Relaxed crystal structures

LaYCrO6 (P4/nmm), relaxed in r2SCAN:
{"group": "P4/nmm", "origin": 2, "cell": {"a": 6.567, "c": 6.743}, "sites": [["La", "2a", 0.75, 0.25, 0], ["Y", "2c", 0.25, 0.25, 0.1556], ["Cr", "2b", 0.75, 0.25, 0.5], ["O", "4d", 0, 0, 0], ["O", "8i", 0.25, 0.5518, 0.3524]]}

LaYCrO6 (Cc), relaxed in r2SCAN:
{"group": "Cc", "cell": {"a": 13.968, "b": 4.339, "c": 8.232, "beta": 107.54}, "sites": [["La", "4a", 0.177, 0.4886, 0.09], ["Y", "4a", 0.8337, 0.4936, 0.4192], ["Cr", "4a", 0, 1.0437, 0.2502], ["O", "4a", 0.2542, -0.0271, 0.1289], ["O", "4a", 0.2694, 0.4817, 0.3859], ["O", "4a", -0.0086, 0.269, 0.086], ["O", "4a", 0.9927, 0.2652, 0.4078], ["O", "4a", 0.1089, 0.8673, 0.304], ["O", "4a", 0.9083, 0.7993, 0.2032]]}

LaYCrO6 (P-1), relaxed in r2SCAN:
{"group": "P-1", "cell": {"a": 7.298, "b": 8.656, "c": 8.263, "alpha": 90.03, "beta": 106.85, "gamma": 72.91}, "sites": [["Y", "2i", 0.3498, 0.1579, 0.0855], ["Y", "2i", 0.3521, 0.6663, 0.5886], ["La", "2i", 0.3353, 0.6614, 0.0841], ["La", "2i", 0.3352, 0.1701, 0.5829], ["Cr", "2i", 0.0021, 0.0194, 0.251], ["Cr", "2i", -0.0021, 0.5216, 0.2502], ["O", "2i", 0.4819, 0.8732, 0.1171], ["O", "2i", 0.4862, 0.3622, 0.1244], ["O", "2i", 0.4863, 0.8871, 0.63], ["O", "2i", 0.4872, 0.3924, 0.6153], ["O", "2i", 0.0218, 0.1263, 0.0962], ["O", "2i", 0.9702, 0.1403, 0.4008], ["O", "2i", 0.209, 0.8686, 0.322], ["O", "2i", 0.8088, 0.9531, 0.186], ["O", "2i", 0.9743, 0.639, 0.0843], ["O", "2i", 0.031, 0.6262, 0.4166], ["O", "2i", 0.1928, 0.3614, 0.2819], ["O", "2i", 0.792, 0.4719, 0.2168]]}

LaYCrO6 (Pc), relaxed in r2SCAN:
{"group": "Pc", "cell": {"a": 7.849, "b": 5.736, "c": 5.847, "beta": 107.28}, "sites": [["La", "2a", 0, 0.2348, 0], ["Y", "2a", 0.2991, 0.2683, 0.6165], ["Cr", "2a", 0.645, 0.215, 0.3236], ["O", "2a", 0.1459, 0.4958, 0.8142], ["O", "2a", 0.1794, 0.0047, 0.3232], ["O", "2a", 0.4867, 0.3891, 0.3609], ["O", "2a", 0.5512, 0.035, 0.7275], ["O", "2a", 0.7245, 0.3272, 0.1225], ["O", "2a", 0.8244, 0.1684, 0.5559]]}

Y2CrO6 (Pc), relaxed in r2SCAN:
{"group": "Pc", "cell": {"a": 7.669, "b": 5.642, "c": 5.645, "beta": 106.68}, "sites": [["Y", "2a", 0, 0.2314, 0], ["Y", "2a", 0.2874, 0.2706, 0.613], ["Cr", "2a", 0.6464, 0.2184, 0.3246], ["O", "2a", 0.1259, 0.4964, 0.8066], ["O", "2a", 0.1623, 0.0062, 0.3165], ["O", "2a", 0.484, 0.4009, 0.3545], ["O", "2a", 0.5427, 0.029, 0.7232], ["O", "2a", 0.739, 0.3217, 0.1198], ["O", "2a", 0.8218, 0.1637, 0.57]]}

LaYCrO6 (P1), relaxed in r2SCAN:
{"group": "P1", "cell": {"a": 8.36, "b": 8.159, "c": 14.492, "alpha": 92.23, "beta": 88.84, "gamma": 89.86}, "sites": [["La", "1a", 0.241, 0.009, 0.167], ["La", "1a", 0.7444, 0.0148, 0.167], ["La", "1a", 0.2486, 0.5177, 0.1667], ["La", "1a", 0.7355, 0.507, 0.1673], ["La", "1a", 0.2549, 0.9888, 0.8277], ["La", "1a", 0.7537, 0.988, 0.8281], ["La", "1a", 0.2493, 0.4861, 0.827], ["La", "1a", 0.7584, 0.4911, 0.8275], ["Y", "1a", 0.9874, 0.2833, 0.3183], ["Y", "1a", 0.4939, 0.783, 0.3206], ["Y", "1a", 0.9803, 0.7672, 0.3198], ["Y", "1a", 0.4741, 0.2681, 0.3214], ["Y", "1a", 0.0016, 0.2248, 0.6737], ["Y", "1a", 0.5072, 0.7258, 0.6749], ["Y", "1a", 0.0107, 0.7349, 0.6755], ["Y", "1a", 0.5044, 0.2337, 0.6769], ["Cr", "1a", 0.0157, 0.251, -0.0012], ["Cr", "1a", 0.5166, 0.2513, -0.0049], ["Cr", "1a", 0.9804, 0.7497, -0.0006], ["Cr", "1a", 0.4799, 0.7492, -0.005], ["Cr", "1a", 0.7514, 0.4875, 0.497], ["Cr", "1a", 0.2494, 0.9898, 0.4978], ["Cr", "1a", 0.2822, 0.5189, 0.4993], ["Cr", "1a", 0.7786, 0.0177, 0.4988], ["O", "1a", 0.8852, 0.5324, 0.4152], ["O", "1a", 0.3845, 0.035, 0.4171], ["O", "1a", 0.2394, 0.3781, 0.4193], ["O", "1a", 0.7334, 0.8753, 0.42], ["O", "1a", 0.8785, 0.1578, 0.4444], ["O", "1a", 0.3831, 0.6614, 0.4474], ["O", "1a", 0.609, 0.3827, 0.4464], ["O", "1a", 0.1095, 0.8823, 0.4464], ["O", "1a", 0.6745, 0.6529, 0.5478], ["O", "1a", 0.1695, 0.1555, 0.5465], ["O", "1a", 0.1184, 0.5966, 0.5466], ["O", "1a", 0.6168, 0.0969, 0.548], ["O", "1a", 0.8313, 0.3851, 0.5793], ["O", "1a", 0.3284, 0.8902, 0.5818], ["O", "1a", 0.39, 0.4521, 0.5846], ["O", "1a", 0.8889, 0.9522, 0.5832], ["O", "1a", 0.9875, 0.0172, 0.2512], ["O", "1a", 0.4935, 0.0191, 0.242], ["O", "1a", 0.9942, 0.5191, 0.239], ["O", "1a", 0.4873, 0.5186, 0.2549], ["O", "1a", 0.2298, 0.2641, 0.2469], ["O", "1a", 0.7322, 0.269, 0.2585], ["O", "1a", 0.246, 0.7707, 0.2586], ["O", "1a", 0.7455, 0.7626, 0.247], ["O", "1a", 0.0106, 0.9853, 0.7518], ["O", "1a", 0.5071, 0.9815, 0.7469], ["O", "1a", 0.0071, 0.4824, 0.7432], ["O", "1a", 0.511, 0.486, 0.7537], ["O", "1a", 0.25, 0.2318, 0.7381], ["O", "1a", 0.7461, 0.2296, 0.7428], ["O", "1a", 0.2607, 0.7285, 0.7426], ["O", "1a", 0.7639, 0.7338, 0.7384], ["O", "1a", 0.1313, 0.0907, 0.0007], ["O", "1a", 0.6321, 0.0906, -0.0065], ["O", "1a", 0.1314, 0.4105, 0.0027], ["O", "1a", 0.6327, 0.4104, -0.0094], ["O", "1a", 0.865, 0.9105, 0.0033], ["O", "1a", 0.3657, 0.9102, -0.0087], ["O", "1a", 0.8648, 0.5909, 0.0059], ["O", "1a", 0.3639, 0.5899, -0.0122], ["O", "1a", 0.8989, 0.2553, 0.0917], ["O", "1a", 0.4178, 0.2622, 0.0943], ["O", "1a", 0.0965, 0.7585, 0.0898], ["O", "1a", 0.565, 0.7514, 0.0963], ["O", "1a", 0.9223, 0.2467, 0.8998], ["O", "1a", 0.406, 0.2423, 0.9024], ["O", "1a", 0.0749, 0.7399, 0.8985], ["O", "1a", 0.6031, 0.7454, 0.9051]]}

LaYCrO6 (P1), relaxed in r2SCAN:
{"group": "P1", "cell": {"a": 7.814, "b": 5.803, "c": 5.829, "alpha": 90.84, "beta": 107.75, "gamma": 87.76}, "sites": [["La", "1a", 0.992, 0.235, 0.997], ["Y", "1a", 0.0134, 0.7649, 0.5122], ["Y", "1a", 0.2928, 0.2518, 0.619], ["La", "1a", 0.3093, 0.7145, 0.1352], ["Cr", "1a", 0.6532, 0.2005, 0.3328], ["Cr", "1a", 0.6596, 0.7666, 0.8161], ["O", "1a", 0.1402, 0.4883, 0.8098], ["O", "1a", 0.1352, 0.4942, 0.327], ["O", "1a", 0.1633, -0.0019, 0.331], ["O", "1a", 0.1747, 0.9855, 0.8205], ["O", "1a", 0.492, 0.3651, 0.3887], ["O", "1a", 0.4996, 0.595, 0.8299], ["O", "1a", 0.5606, 0.0179, 0.7273], ["O", "1a", 0.5621, 0.9635, 0.2167], ["O", "1a", 0.7237, 0.3241, 0.1336], ["O", "1a", 0.7536, 0.6651, 0.6169], ["O", "1a", 0.8372, 0.1319, 0.5569], ["O", "1a", 0.8288, 0.7976, 0.066]]}

LaYCrO6 (P-1), relaxed in r2SCAN:
{"group": "P-1", "cell": {"a": 7.152, "b": 4.377, "c": 8.357, "alpha": 89.2, "beta": 108, "gamma": 75.43}, "sites": [["Y", "2i", 0.3392, 0.3117, 0.0692], ["La", "2i", 0.3537, 0.3226, 0.5974], ["Cr", "2i", 0.0101, 0.0422, 0.2531], ["O", "2i", 0.4646, 0.7453, 0.1009], ["O", "2i", 0.5041, 0.7737, 0.6497], ["O", "2i", 0.0041, 0.2666, 0.0906], ["O", "2i", -0.0129, 0.2719, 0.4031], ["O", "2i", 0.2263, 0.7732, 0.323], ["O", "2i", 0.8211, 0.8772, 0.1993]]}

LaYCrO6 (C2), relaxed in r2SCAN:
{"group": "C2", "cell": {"a": 13.82, "b": 4.351, "c": 8.338, "beta": 106.85}, "sites": [["Y", "4c", 0.1746, 0.485, 0.846], ["La", "4c", 0.1713, 0.4954, 0.3332], ["Cr", "2a", 0, 0.0168, 0], ["Cr", "2b", 0, 0.9127, 0.5], ["O", "4c", 0.2362, 0.9718, 0.8775], ["O", "4c", 0.2509, 0.0111, 0.3619], ["O", "4c", 0.0108, 0.2395, 0.8474], ["O", "4c", 0.1006, 0.8017, 0.0594], ["O", "4c", 0.984, 0.6906, 0.3341], ["O", "4c", 0.101, 0.1196, 0.5251]]}

LaYCrO6 (P2/c), relaxed in r2SCAN:
{"group": "P2/c", "cell": {"a": 13.942, "b": 4.345, "c": 8.257, "beta": 107.67}, "sites": [["La", "4g", 0.1795, 0.4868, 0.0906], ["Y", "4g", 0.3366, 0.9938, 0.4202], ["Cr", "2e", 0, 0.0388, 0.25], ["Cr", "2f", 0.5, 0.5465, 0.25], ["O", "4g", 0.2567, 0.9709, 0.13], ["O", "4g", 0.2719, 0.4794, 0.3866], ["O", "4g", -0.0024, 0.2634, 0.09], ["O", "4g", 0.1029, 0.8307, 0.2991], ["O", "4g", 0.5004, 0.7718, 0.0886], ["O", "4g", 0.5987, 0.3289, 0.3019]]}

LaYCrO6 (P-1), relaxed in r2SCAN:
{"group": "P-1", "cell": {"a": 7.757, "b": 8.087, "c": 8.208, "alpha": 89.94, "beta": 78.98, "gamma": 74.49}, "sites": [["La", "2i", 0.1585, 0.0898, 0.3424], ["La", "2i", 0.1726, 0.5745, 0.3422], ["Y", "2i", 0.1374, 0.0995, 0.8568], ["Y", "2i", 0.1539, 0.5763, 0.851], ["Cr", "2i", 0.4654, 0.7604, 0.5582], ["Cr", "2i", 0.4939, 0.7582, 0.0131], ["O", "2i", 0.0063, 0.1232, 0.6346], ["O", "2i", 0.007, 0.6167, 0.121], ["O", "2i", 0.0199, 0.6204, 0.6274], ["O", "2i", 0.0247, 0.8636, 0.8775], ["O", "2i", 0.3138, 0.2901, 0.5124], ["O", "2i", 0.3488, 0.9518, 0.0383], ["O", "2i", 0.3533, 0.7872, 0.4051], ["O", "2i", 0.3602, 0.6303, 0.0364], ["O", "2i", 0.366, 0.2779, 0.8554], ["O", "2i", 0.3693, 0.2772, 0.1697], ["O", "2i", 0.4006, 0.9437, 0.6673], ["O", "2i", 0.416, 0.6, 0.6639]]}

Y2CrO6 (P-1), relaxed in r2SCAN:
{"group": "P-1", "cell": {"a": 7.77, "b": 7.848, "c": 8.014, "alpha": 90, "beta": 75.88, "gamma": 74.18}, "sites": [["Y", "2i", 0.1404, 0.0879, 0.3361], ["Y", "2i", 0.156, 0.5803, 0.3392], ["Y", "2i", 0.1424, 0.1001, 0.8492], ["Y", "2i", 0.1574, 0.5695, 0.8375], ["Cr", "2i", 0.4698, 0.7561, 0.5407], ["Cr", "2i", 0.4964, 0.7595, 0.0093], ["O", "2i", 0.0106, 0.1215, 0.6271], ["O", "2i", 0.017, 0.6136, 0.1244], ["O", "2i", 0.0118, 0.6239, 0.62], ["O", "2i", 0.0243, 0.8635, 0.8696], ["O", "2i", 0.3081, 0.3026, 0.5499], ["O", "2i", 0.3444, 0.9592, 0.0466], ["O", "2i", 0.3391, 0.7875, 0.4018], ["O", "2i", 0.3607, 0.6305, 0.0469], ["O", "2i", 0.3578, 0.2778, 0.8676], ["O", "2i", 0.3651, 0.281, 0.1863], ["O", "2i", 0.4126, 0.9429, 0.6582], ["O", "2i", 0.4242, 0.5957, 0.6602]]}

La2CrO6 (P-1), relaxed in r2SCAN:
{"group": "P-1", "cell": {"a": 7.918, "b": 8.32, "c": 8.454, "alpha": 89.99, "beta": 76.19, "gamma": 74.27}, "sites": [["La", "2i", 0.1574, 0.0888, 0.34], ["La", "2i", 0.1702, 0.5756, 0.3389], ["La", "2i", 0.1493, 0.0976, 0.8438], ["La", "2i", 0.1665, 0.5715, 0.8357], ["Cr", "2i", 0.4889, 0.7541, 0.5434], ["Cr", "2i", 0.4957, 0.7586, 0.0123], ["O", "2i", -0.0004, 0.123, 0.6287], ["O", "2i", 0.0142, 0.6141, 0.125], ["O", "2i", 0.0115, 0.6243, 0.6187], ["O", "2i", 0.0191, 0.8642, 0.8687], ["O", "2i", 0.2967, 0.2961, 0.555], ["O", "2i", 0.3526, 0.9474, 0.0403], ["O", "2i", 0.3492, 0.7854, 0.424], ["O", "2i", 0.3655, 0.6334, 0.0391], ["O", "2i", 0.3798, 0.2715, 0.8549], ["O", "2i", 0.3575, 0.2794, 0.1666], ["O", "2i", 0.4453, 0.9275, 0.6571], ["O", "2i", 0.4605, 0.5961, 0.6555]]}
